Relaxed structures from a DFT study of atomic H adsorbed on Ni/Si-terminated NiSi(111) precovered with 13.0 Si per nm²

They can include metastable forms and reference structures, such as a clean host or a free molecule. Learned potentials proposed many of the starting structures, and made any amorphous part.

A slab (HNi56Si84), relaxed in rev-vdW-DF2 with the first 68 atoms held:
141
Lattice="12.7812 0 0 -2.3901 12.0786 0 0 0 25" pbc="T T F"
Si 12.391 1.375 6
Si 5.402 4.395 6
Si 11.195 7.415 6
Si 4.207 10.434 6
Ni 7.761 0.351 6.214
Ni 0.773 3.371 6.214
Ni 6.566 6.391 6.214
Ni -0.422 9.41 6.214
Si 2.795 2.331 6.349
Si 8.588 5.351 6.349
Si 1.6 8.37 6.349
Si 7.393 11.39 6.349
Si 8.068 2.721 6.425
Si 1.08 5.741 6.425
Si 6.873 8.76 6.425
Si -0.115 11.78 6.425
Ni 10.09 1.681 6.56
Ni 3.102 4.701 6.56
Ni 8.895 7.721 6.56
Ni 1.907 10.74 6.56
Si 5.46 0.657 6.774
Si 11.253 3.677 6.774
Si 4.265 6.697 6.774
Si 10.058 9.716 6.774
Ni 4.741 2.824 7.511
Ni 10.534 5.844 7.511
Ni 3.546 8.863 7.511
Ni 9.339 11.883 7.511
Ni 1.213 1.257 7.78
Ni 7.007 4.277 7.78
Ni 0.018 7.296 7.78
Ni 5.811 10.316 7.78
Si 7.483 0.404 8.517
Si 0.494 3.424 8.517
Si 6.288 6.443 8.517
Si -0.701 9.463 8.517
Ni 8.646 2.4 8.731
Ni 1.658 5.42 8.731
Ni 7.451 8.439 8.731
Ni 0.463 11.459 8.731
Si 10.668 1.36 8.866
Si 3.16 1.75 8.942
Si 3.68 4.379 8.866
Si 8.953 4.77 8.942
Si 9.473 7.399 8.866
Si 1.965 7.789 8.942
Si 2.485 10.419 8.866
Si 7.758 10.809 8.942
Ni 5.182 0.71 9.077
Ni 10.975 3.73 9.077
Ni 3.987 6.749 9.077
Ni 9.78 9.769 9.077
Si 6.345 2.706 9.291
Si -0.643 5.725 9.291
Si 5.15 8.745 9.291
Si -1.838 11.765 9.291
Ni -0.167 1.853 10.028
Ni 5.627 4.873 10.028
Ni -1.362 7.892 10.028
Ni 4.432 10.912 10.028
Ni 9.087 0.286 10.296
Ni 2.099 3.305 10.296
Ni 7.892 6.325 10.296
Ni 0.903 9.345 10.296
Si 8.368 2.453 11.033
Si 1.38 5.472 11.033
Si 7.173 8.492 11.033
Si 0.185 11.512 11.033
Ni 8.33 10.504 11.245
Si 5.745 0.408 11.349
Ni 3.718 1.47 11.294
Ni 9.526 4.472 11.259
Ni 2.507 7.509 11.279
Si 11.542 3.406 11.363
Si 4.504 6.418 11.358
Si 10.351 9.432 11.394
Si 11.029 0.782 11.469
Si 4.045 3.798 11.504
Si 9.856 6.802 11.489
Si 2.858 9.839 11.46
Ni -0.936 5.756 11.622
Ni 4.864 8.784 11.648
Ni -2.142 11.806 11.594
Ni 6.058 2.753 11.665
Si 7.247 4.728 11.741
Si 1.439 1.733 11.796
Si 0.219 7.778 11.824
Si 6.043 10.774 11.751
Ni 7.707 0.857 12.525
Ni 6.463 6.882 12.483
Ni 0.676 3.934 12.566
Ni -0.513 9.955 12.588
Ni 8.768 8.347 12.734
Ni 1.778 11.395 12.746
Ni 9.95 2.325 12.779
Ni 2.933 5.347 12.802
Si 9.165 4.348 13.629
Si 7.987 10.437 13.577
Si 3.375 1.292 13.698
Si 2.178 7.388 13.666
Ni 11.492 0.466 13.881
Si 11.848 2.841 13.906
Si 4.862 5.766 13.879
Ni 3.392 9.421 13.865
Si -1.558 11.491 13.859
Si 3.696 11.808 13.85
Ni 4.526 3.362 13.993
Ni 6.831 4.609 13.965
Ni 10.269 6.451 14.011
Si 5.567 8.373 13.995
Ni 5.703 10.695 14.012
Ni 1.063 1.696 14.05
Si 6.775 2.275 14.07
Si -0.283 5.44 14.13
Ni -0.136 7.822 14.108
Si 10.568 8.87 14.131
Si 7.938 6.76 14.209
Si 9.187 0.793 14.333
Si 1.086 9.9 14.299
Si 2.171 3.838 14.354
Si 9.414 10.811 15.563
Si 7.869 3.947 15.918
Si 9.961 5.119 15.949
Si 3.183 8.287 15.897
Si 6.922 10.077 15.915
Si 6.028 0.701 16.05
Si 2.069 0.916 15.972
Si 12.383 1.292 16.013
Si 4.151 2.206 15.997
Si 1.049 7.163 16.024
Si 4.377 10.446 16.039
Si 11.87 3.741 16.126
Si 5.451 4.407 16.053
Si 5.045 6.816 16.057
Si 8.193 1.641 16.348
Si 1.186 4.813 16.32
Si 9.758 7.462 16.337
Si 7.276 7.756 16.273
Si -0.852 8.565 16.336
Si 0.277 10.705 16.38
H 1.254 10.721 17.528

A slab (HNi56Si84), relaxed in rev-vdW-DF2 with the first 68 atoms held:
141
Lattice="12.7812 0 0 -2.3901 12.0786 0 0 0 25" pbc="T T F"
Si 12.391 1.375 6
Si 5.402 4.395 6
Si 11.195 7.415 6
Si 4.207 10.434 6
Ni 7.761 0.351 6.214
Ni 0.773 3.371 6.214
Ni 6.566 6.391 6.214
Ni -0.422 9.41 6.214
Si 2.795 2.331 6.349
Si 8.588 5.351 6.349
Si 1.6 8.37 6.349
Si 7.393 11.39 6.349
Si 8.068 2.721 6.425
Si 1.08 5.741 6.425
Si 6.873 8.76 6.425
Si -0.115 11.78 6.425
Ni 10.09 1.681 6.56
Ni 3.102 4.701 6.56
Ni 8.895 7.721 6.56
Ni 1.907 10.74 6.56
Si 5.46 0.657 6.774
Si 11.253 3.677 6.774
Si 4.265 6.697 6.774
Si 10.058 9.716 6.774
Ni 4.741 2.824 7.511
Ni 10.534 5.844 7.511
Ni 3.546 8.863 7.511
Ni 9.339 11.883 7.511
Ni 1.213 1.257 7.78
Ni 7.007 4.277 7.78
Ni 0.018 7.296 7.78
Ni 5.811 10.316 7.78
Si 7.483 0.404 8.517
Si 0.494 3.424 8.517
Si 6.288 6.443 8.517
Si -0.701 9.463 8.517
Ni 8.646 2.4 8.731
Ni 1.658 5.42 8.731
Ni 7.451 8.439 8.731
Ni 0.463 11.459 8.731
Si 10.668 1.36 8.866
Si 3.16 1.75 8.942
Si 3.68 4.379 8.866
Si 8.953 4.77 8.942
Si 9.473 7.399 8.866
Si 1.965 7.789 8.942
Si 2.485 10.419 8.866
Si 7.758 10.809 8.942
Ni 5.182 0.71 9.077
Ni 10.975 3.73 9.077
Ni 3.987 6.749 9.077
Ni 9.78 9.769 9.077
Si 6.345 2.706 9.291
Si -0.643 5.725 9.291
Si 5.15 8.745 9.291
Si -1.838 11.765 9.291
Ni -0.167 1.853 10.028
Ni 5.627 4.873 10.028
Ni -1.362 7.892 10.028
Ni 4.432 10.912 10.028
Ni 9.087 0.286 10.296
Ni 2.099 3.305 10.296
Ni 7.892 6.325 10.296
Ni 0.903 9.345 10.296
Si 8.368 2.453 11.033
Si 1.38 5.472 11.033
Si 7.173 8.492 11.033
Si 0.185 11.512 11.033
Ni 9.519 4.463 11.241
Ni 3.724 1.475 11.296
Ni 2.493 7.506 11.294
Ni 8.33 10.511 11.254
Si 5.754 0.411 11.353
Si 11.543 3.394 11.367
Si 4.5 6.422 11.353
Si 10.332 9.43 11.379
Si 11.043 0.773 11.486
Si 4.049 3.801 11.499
Si 9.845 6.803 11.47
Si 2.85 9.844 11.466
Ni -0.957 5.739 11.588
Ni 4.851 8.787 11.639
Ni -2.12 11.806 11.63
Ni 6.064 2.755 11.667
Si 7.249 4.73 11.745
Si 1.444 1.739 11.8
Si 6.04 10.775 11.755
Si 0.217 7.764 11.857
Ni 7.72 0.863 12.537
Ni 6.453 6.888 12.475
Ni -0.525 9.918 12.525
Ni 0.685 3.945 12.583
Ni 8.741 8.336 12.708
Ni 1.776 11.415 12.749
Ni 9.971 2.326 12.795
Ni 2.94 5.355 12.801
Si 9.172 4.36 13.622
Si 7.98 10.432 13.58
Si 3.378 1.302 13.718
Si 2.179 7.384 13.694
Ni 11.545 0.438 13.937
Si 11.877 2.823 13.903
Si -0.421 5.535 13.9
Si 4.869 5.779 13.877
Ni 3.387 9.441 13.881
Si 3.694 11.832 13.861
Ni 4.543 3.38 13.967
Ni 6.842 4.623 13.976
Ni 10.213 6.506 13.962
Si 5.577 8.396 13.979
Ni 5.697 10.71 14.016
Si -1.485 11.432 13.961
Ni 1.09 1.713 14.055
Si 6.792 2.287 14.076
Si 10.525 8.879 14.105
Si 7.899 6.786 14.214
Ni -0.135 7.832 14.195
Si 9.22 0.788 14.344
Si 1.085 9.906 14.273
Si 2.199 3.85 14.369
Si 9.42 10.747 15.574
Si 7.899 3.968 15.928
Si 9.955 5.203 15.934
Si 3.199 8.316 15.909
Si 6.925 10.072 15.905
Si 12.373 1.394 16.03
Si 4.242 2.241 15.972
Si 11.909 3.894 16.04
Si 4.386 10.464 16.049
Si -0.214 10.833 16.006
Si 6.082 0.722 16.073
Si 2.095 1.145 16.066
Si 5.48 4.423 16.058
Si 5.04 6.822 16.054
Si 1.1 7.199 16.097
Si 9.768 7.558 16.29
Si 7.268 7.761 16.293
Si 8.246 1.662 16.36
Si 1.264 4.845 16.353
Si -0.802 8.553 16.464
H 1.915 4.449 17.651

A slab (HNi56Si84), relaxed in rev-vdW-DF2 with the first 68 atoms held:
141
Lattice="12.7812 0 0 -2.3901 12.0786 0 0 0 25" pbc="T T F"
Si 12.391 1.375 6
Si 5.402 4.395 6
Si 11.195 7.415 6
Si 4.207 10.434 6
Ni 7.761 0.351 6.214
Ni 0.773 3.371 6.214
Ni 6.566 6.391 6.214
Ni -0.422 9.41 6.214
Si 2.795 2.331 6.349
Si 8.588 5.351 6.349
Si 1.6 8.37 6.349
Si 7.393 11.39 6.349
Si 8.068 2.721 6.425
Si 1.08 5.741 6.425
Si 6.873 8.76 6.425
Si -0.115 11.78 6.425
Ni 10.09 1.681 6.56
Ni 3.102 4.701 6.56
Ni 8.895 7.721 6.56
Ni 1.907 10.74 6.56
Si 5.46 0.657 6.774
Si 11.253 3.677 6.774
Si 4.265 6.697 6.774
Si 10.058 9.716 6.774
Ni 4.741 2.824 7.511
Ni 10.534 5.844 7.511
Ni 3.546 8.863 7.511
Ni 9.339 11.883 7.511
Ni 1.213 1.257 7.78
Ni 7.007 4.277 7.78
Ni 0.018 7.296 7.78
Ni 5.811 10.316 7.78
Si 7.483 0.404 8.517
Si 0.494 3.424 8.517
Si 6.288 6.443 8.517
Si -0.701 9.463 8.517
Ni 8.646 2.4 8.731
Ni 1.658 5.42 8.731
Ni 7.451 8.439 8.731
Ni 0.463 11.459 8.731
Si 10.668 1.36 8.866
Si 3.16 1.75 8.942
Si 3.68 4.379 8.866
Si 8.953 4.77 8.942
Si 9.473 7.399 8.866
Si 1.965 7.789 8.942
Si 2.485 10.419 8.866
Si 7.758 10.809 8.942
Ni 5.182 0.71 9.077
Ni 10.975 3.73 9.077
Ni 3.987 6.749 9.077
Ni 9.78 9.769 9.077
Si 6.345 2.706 9.291
Si -0.643 5.725 9.291
Si 5.15 8.745 9.291
Si -1.838 11.765 9.291
Ni -0.167 1.853 10.028
Ni 5.627 4.873 10.028
Ni -1.362 7.892 10.028
Ni 4.432 10.912 10.028
Ni 9.087 0.286 10.296
Ni 2.099 3.305 10.296
Ni 7.892 6.325 10.296
Ni 0.903 9.345 10.296
Si 8.368 2.453 11.033
Si 1.38 5.472 11.033
Si 7.173 8.492 11.033
Si 0.185 11.512 11.033
Ni 3.722 1.467 11.304
Ni 9.532 4.476 11.263
Ni 2.503 7.509 11.293
Ni 8.326 10.504 11.258
Si 5.743 0.403 11.359
Si 11.539 3.399 11.357
Si 4.511 6.419 11.365
Si 9.861 6.809 11.442
Si 10.33 9.438 11.355
Si 11.044 0.764 11.471
Si 4.046 3.796 11.504
Si 2.85 9.844 11.466
Ni -0.923 5.756 11.632
Ni 4.85 8.781 11.633
Ni -2.12 11.817 11.625
Ni 6.059 2.753 11.662
Si 7.24 4.732 11.736
Si 1.446 1.74 11.799
Si 0.225 7.771 11.816
Si 6.037 10.773 11.768
Ni 7.701 0.856 12.535
Ni 6.478 6.89 12.5
Ni -0.534 9.92 12.512
Ni 0.678 3.918 12.555
Ni 8.765 8.329 12.735
Ni 9.955 2.289 12.773
Ni 2.942 5.341 12.807
Ni 1.762 11.391 12.767
Si 9.138 4.304 13.592
Si 7.975 10.417 13.585
Si 3.358 1.284 13.724
Si 2.177 7.367 13.691
Ni 10.288 6.337 13.801
Ni 11.51 0.447 13.914
Si 11.839 2.843 13.901
Si 4.873 5.771 13.881
Si 5.513 8.383 13.946
Ni 3.354 9.437 13.874
Si 3.685 11.818 13.87
Ni 1.056 1.703 14.046
Ni 4.519 3.371 13.986
Ni 6.829 4.608 13.957
Si 10.57 8.877 14.009
Ni 5.69 10.687 14.04
Si -1.528 11.416 13.954
Si 6.756 2.267 14.089
Si -0.327 5.402 14.11
Ni -0.177 7.785 14.093
Si 7.989 6.755 14.213
Si 9.194 0.779 14.34
Si 1.036 9.87 14.276
Si 2.158 3.832 14.352
Si 9.377 10.846 15.607
Si 7.913 3.987 15.902
Si 9.953 5.301 15.906
Si 3.135 8.286 15.903
Si 6.949 10.056 15.92
Si 2.066 1.081 16.037
Si 12.361 1.361 16.017
Si 4.203 2.228 15.983
Si 5.484 4.439 16.05
Si 0.954 7.204 16.028
Si 4.367 10.438 16.048
Si -0.309 10.756 16.024
Si 6.052 0.706 16.086
Si 11.79 3.794 16.113
Si 5.082 6.872 16.058
Si 8.208 1.676 16.332
Si 1.113 4.845 16.27
Si 7.365 7.744 16.274
Si -1.15 8.486 16.261
Si 9.652 7.326 17.142
H 9.784 7.206 18.638

A slab (HNi56Si84), relaxed in rev-vdW-DF2 with the first 68 atoms held:
141
Lattice="12.7812 0 0 -2.3901 12.0786 0 0 0 25" pbc="T T F"
Si 12.391 1.375 6
Si 5.402 4.395 6
Si 11.195 7.415 6
Si 4.207 10.434 6
Ni 7.761 0.351 6.214
Ni 0.773 3.371 6.214
Ni 6.566 6.391 6.214
Ni -0.422 9.41 6.214
Si 2.795 2.331 6.349
Si 8.588 5.351 6.349
Si 1.6 8.37 6.349
Si 7.393 11.39 6.349
Si 8.068 2.721 6.425
Si 1.08 5.741 6.425
Si 6.873 8.76 6.425
Si -0.115 11.78 6.425
Ni 10.09 1.681 6.56
Ni 3.102 4.701 6.56
Ni 8.895 7.721 6.56
Ni 1.907 10.74 6.56
Si 5.46 0.657 6.774
Si 11.253 3.677 6.774
Si 4.265 6.697 6.774
Si 10.058 9.716 6.774
Ni 4.741 2.824 7.511
Ni 10.534 5.844 7.511
Ni 3.546 8.863 7.511
Ni 9.339 11.883 7.511
Ni 1.213 1.257 7.78
Ni 7.007 4.277 7.78
Ni 0.018 7.296 7.78
Ni 5.811 10.316 7.78
Si 7.483 0.404 8.517
Si 0.494 3.424 8.517
Si 6.288 6.443 8.517
Si -0.701 9.463 8.517
Ni 8.646 2.4 8.731
Ni 1.658 5.42 8.731
Ni 7.451 8.439 8.731
Ni 0.463 11.459 8.731
Si 10.668 1.36 8.866
Si 3.16 1.75 8.942
Si 3.68 4.379 8.866
Si 8.953 4.77 8.942
Si 9.473 7.399 8.866
Si 1.965 7.789 8.942
Si 2.485 10.419 8.866
Si 7.758 10.809 8.942
Ni 5.182 0.71 9.077
Ni 10.975 3.73 9.077
Ni 3.987 6.749 9.077
Ni 9.78 9.769 9.077
Si 6.345 2.706 9.291
Si -0.643 5.725 9.291
Si 5.15 8.745 9.291
Si -1.838 11.765 9.291
Ni -0.167 1.853 10.028
Ni 5.627 4.873 10.028
Ni -1.362 7.892 10.028
Ni 4.432 10.912 10.028
Ni 9.087 0.286 10.296
Ni 2.099 3.305 10.296
Ni 7.892 6.325 10.296
Ni 0.903 9.345 10.296
Si 8.368 2.453 11.033
Si 1.38 5.472 11.033
Si 7.173 8.492 11.033
Si 0.185 11.512 11.033
Ni 9.526 4.463 11.236
Ni 3.713 1.471 11.296
Ni 2.518 7.505 11.285
Ni 8.329 10.508 11.252
Si 5.734 0.399 11.354
Si 11.535 3.404 11.361
Si 4.523 6.417 11.368
Si 10.337 9.446 11.355
Si 11.041 0.773 11.485
Si 4.05 3.795 11.503
Si 9.853 6.804 11.469
Si 2.852 9.839 11.467
Ni 6.059 2.744 11.645
Ni -0.936 5.764 11.617
Ni 4.859 8.782 11.641
Ni -2.122 11.824 11.617
Si 1.435 1.756 11.807
Si 7.267 4.719 11.769
Si 0.235 7.767 11.815
Si 6.038 10.77 11.752
Ni 7.699 0.85 12.519
Ni 6.495 6.878 12.498
Ni -0.523 9.934 12.507
Ni 0.645 3.953 12.592
Ni 8.756 8.354 12.717
Ni 9.951 2.311 12.78
Ni 2.956 5.34 12.811
Ni 1.755 11.398 12.756
Si 9.247 4.41 13.625
Si 7.972 10.455 13.568
Si 3.356 1.302 13.711
Si 2.178 7.357 13.677
Ni 11.526 0.451 13.938
Si 11.813 2.855 13.928
Si 4.909 5.739 13.871
Ni 10.3 6.525 13.893
Ni 3.371 9.409 13.867
Si -1.479 11.473 13.933
Si 3.681 11.794 13.851
Ni 4.554 3.357 13.98
Ni 6.903 4.619 14.019
Si 5.548 8.361 13.977
Si 10.599 8.92 13.988
Ni 5.684 10.671 14.011
Ni 1.059 1.739 14.055
Si 6.759 2.257 14.064
Si -0.413 5.426 14.149
Ni -0.138 7.824 14.09
Si 8.013 6.755 14.221
Si 9.195 0.759 14.317
Si 1.054 9.885 14.281
Si 2.145 3.871 14.374
Si 9.45 10.748 15.548
Si 7.929 3.866 15.932
Si 3.167 8.25 15.891
Si 6.949 9.996 15.872
Si 12.365 1.407 16.026
Si 4.225 2.224 15.979
Si 1.005 7.169 16.012
Si 4.374 10.396 16.036
Si -0.29 10.803 16.022
Si 6.022 0.64 16.062
Si 2.066 1.131 16.056
Si 11.784 3.827 16.132
Si 5.515 4.385 16.076
Si 5.067 6.796 16.052
Si 9.741 7.095 16.222
Si 8.18 1.559 16.323
Si 1.137 4.825 16.35
Si 7.32 7.691 16.314
Si -1.015 8.48 16.285
Si 9.812 4.868 16.988
H 9.686 4.595 18.463
